Relaxed surfaces of TaGe2 (P6222)

Miller indices refer to the conventional cell with roughly a = 4.9 Å, c = 6.7 Å. A slab's termination, or an adsorbate's site, needn't be the most stable one. Unless it was free, the lattice is the bulk crystal's, which may come from another functional.

A (11-21) slab with H added as an adsorbate (24 Ge, 1 H and 12 Ta atoms), relaxed in RPBE with the first 18 atoms held:
37
Lattice="8.4948 0 0 4.0115 7.488 0 0 0 22.8131" pbc="T T F"
Ge 8.049 5.746 6.149
Ge 2.447 0.718 6.282
Ge 4.912 6.044 6.407
Ge 7.575 1.354 6.476
Ta 9.577 3.186 6.573
Ge 3.77 2.967 6.698
Ta 6.355 3.75 6.756
Ge 10.645 5.535 6.853
Ta 5.124 0.511 7.151
Ge 1.11 1.411 8.548
Ge 8.065 4.083 8.676
Ta 6.605 6.51 8.654
Ge 4.735 4.538 8.821
Ta 11.748 6.996 8.783
Ge 6.304 2.069 9.006
Ge 3.704 1.462 9.326
Ta 2.155 3.843 9.262
Ge 9.204 6.389 9.397
Ge 6.548 4.789 10.908
Ta 8.11 2.307 10.969
Ge 4.99 7.321 10.987
Ge 3.221 5.304 11.312
Ge 6.284 0.374 11.483
Ta 4.81 2.84 11.538
Ge 9.094 4.688 11.673
Ta 7.665 7.141 11.651
Ge 2.223 2.11 11.784
Ta 5.177 5.622 13.149
Ge 6.677 3.11 13.421
Ge 8.138 0.5 13.576
Ta 10.233 6.061 13.556
Ge 4.867 0.932 13.875
Ta 9.224 2.966 13.933
Ge 3.294 3.857 13.852
Ge 2.242 0.585 14.034
Ge 7.661 5.54 14.164
H 8.863 2.596 15.66

A (11-21) slab with H added as an adsorbate (24 Ge, 1 H and 12 Ta atoms), relaxed in RPBE with the first 18 atoms held:
37
Lattice="8.4948 0 0 4.0115 7.488 0 0 0 22.8131" pbc="T T F"
Ge 8.049 5.746 6.149
Ge 2.447 0.718 6.282
Ge 4.912 6.044 6.407
Ge 7.575 1.354 6.476
Ta 9.577 3.186 6.573
Ge 3.77 2.967 6.698
Ta 6.355 3.75 6.756
Ge 10.645 5.535 6.853
Ta 5.124 0.511 7.151
Ge 1.11 1.411 8.548
Ge 8.065 4.083 8.676
Ta 6.605 6.51 8.654
Ge 4.735 4.538 8.821
Ta 11.748 6.996 8.783
Ge 6.304 2.069 9.006
Ge 3.704 1.462 9.326
Ta 2.155 3.843 9.262
Ge 9.204 6.389 9.397
Ge 6.538 4.816 10.92
Ta 8.091 2.32 11.042
Ge 4.987 7.34 10.998
Ge 3.223 5.312 11.301
Ge 6.277 0.364 11.475
Ta 4.851 2.805 11.478
Ta 7.665 7.177 11.64
Ge 9.105 4.705 11.655
Ge 2.25 2.122 11.764
Ta 5.135 5.647 13.147
Ge 6.66 3.155 13.48
Ge 8.105 0.483 13.583
Ta 10.167 5.953 13.644
Ta 9.271 3.014 13.816
Ge 3.4 3.764 13.759
Ge 4.907 0.944 13.903
Ge 2.222 0.63 14.077
Ge 7.558 5.691 14.167
H 9.759 4.544 14.955

A (11-21) slab with NH2 added as an adsorbate (24 Ge, 2 H, 1 N and 12 Ta atoms), relaxed in RPBE with the first 18 atoms held:
39
Lattice="8.4948 0 0 4.0115 7.488 0 0 0 22.8131" pbc="T T F"
Ge 8.049 5.746 6.149
Ge 2.447 0.718 6.282
Ge 4.912 6.044 6.407
Ge 7.575 1.354 6.476
Ta 9.577 3.186 6.573
Ge 3.77 2.967 6.698
Ta 6.355 3.75 6.756
Ge 10.645 5.535 6.853
Ta 5.124 0.511 7.151
Ge 1.11 1.411 8.548
Ge 8.065 4.083 8.676
Ta 6.605 6.51 8.654
Ge 4.735 4.538 8.821
Ta 11.748 6.996 8.783
Ge 6.304 2.069 9.006
Ge 3.704 1.462 9.326
Ta 2.155 3.843 9.262
Ge 9.204 6.389 9.397
Ge 6.561 4.783 10.901
Ta 8.108 2.292 10.971
Ge 4.997 7.32 10.983
Ge 3.214 5.306 11.305
Ge 6.273 0.37 11.476
Ta 4.815 2.85 11.542
Ta 7.663 7.139 11.648
Ge 9.096 4.663 11.701
Ge 2.228 2.128 11.798
Ta 5.175 5.599 13.132
Ge 6.692 3.133 13.429
Ge 8.14 0.478 13.519
Ta 10.224 6.077 13.549
Ge 3.277 3.841 13.844
Ge 4.87 0.957 13.877
Ge 2.264 0.538 13.995
Ta 9.217 2.911 14.088
Ge 7.666 5.61 14.163
N 9.007 2.883 16.081
H 8.146 2.767 16.613
H 9.797 2.922 16.726

A (11-21) slab with NH2 added as an adsorbate (24 Ge, 2 H, 1 N and 12 Ta atoms), relaxed in RPBE with the first 18 atoms held:
39
Lattice="8.4948 0 0 4.0115 7.488 0 0 0 22.8131" pbc="T T F"
Ge 8.049 5.746 6.149
Ge 2.447 0.718 6.282
Ge 4.912 6.044 6.407
Ge 7.575 1.354 6.476
Ta 9.577 3.186 6.573
Ge 3.77 2.967 6.698
Ta 6.355 3.75 6.756
Ge 10.645 5.535 6.853
Ta 5.124 0.511 7.151
Ge 1.11 1.411 8.548
Ge 8.065 4.083 8.676
Ta 6.605 6.51 8.654
Ge 4.735 4.538 8.821
Ta 11.748 6.996 8.783
Ge 6.304 2.069 9.006
Ge 3.704 1.462 9.326
Ta 2.155 3.843 9.262
Ge 9.204 6.389 9.397
Ge 6.547 4.806 10.915
Ta 8.087 2.313 11.014
Ge 4.992 7.341 10.989
Ge 3.207 5.33 11.3
Ge 6.284 0.359 11.487
Ta 4.85 2.802 11.464
Ta 7.665 7.175 11.64
Ge 9.109 4.682 11.699
Ge 2.235 2.124 11.789
Ta 5.144 5.658 13.128
Ge 6.686 3.144 13.478
Ge 8.117 0.481 13.58
Ge 3.449 3.725 13.682
Ta 10.179 5.951 13.691
Ge 4.898 0.945 13.895
Ta 9.298 3.03 13.934
Ge 2.223 0.628 14.101
Ge 7.547 5.712 14.098
N 9.859 4.517 15.497
H 10.704 4.296 16.033
H 9.144 4.827 16.159

A (11-21) slab (24 Ge and 12 Ta atoms), relaxed in RPBE with the first 18 atoms held:
36
Lattice="8.4948 0 0 4.0115 7.488 0 0 0 22.8131" pbc="T T F"
Ge 8.049 5.746 6.149
Ge 2.447 0.718 6.282
Ge 4.912 6.044 6.407
Ge 7.575 1.354 6.476
Ta 9.577 3.186 6.573
Ge 3.77 2.967 6.698
Ta 6.355 3.75 6.756
Ge 10.645 5.535 6.853
Ta 5.124 0.511 7.151
Ge 1.11 1.411 8.548
Ge 8.065 4.083 8.676
Ta 6.605 6.51 8.654
Ge 4.735 4.538 8.821
Ta 11.748 6.996 8.783
Ge 6.304 2.069 9.006
Ge 3.704 1.462 9.326
Ta 2.155 3.843 9.262
Ge 9.204 6.389 9.397
Ge 6.542 4.797 10.915
Ta 8.108 2.316 11.039
Ge 4.988 7.319 10.99
Ge 3.23 5.31 11.301
Ge 6.275 0.371 11.485
Ta 4.809 2.838 11.526
Ge 9.117 4.708 11.634
Ta 7.666 7.145 11.66
Ge 2.246 2.089 11.767
Ta 5.158 5.622 13.159
Ge 6.625 3.118 13.449
Ge 8.117 0.485 13.611
Ta 10.22 6.059 13.552
Ta 9.199 2.957 13.739
Ge 3.262 3.858 13.835
Ge 4.862 0.925 13.898
Ge 2.227 0.583 14.043
Ge 7.658 5.504 14.161
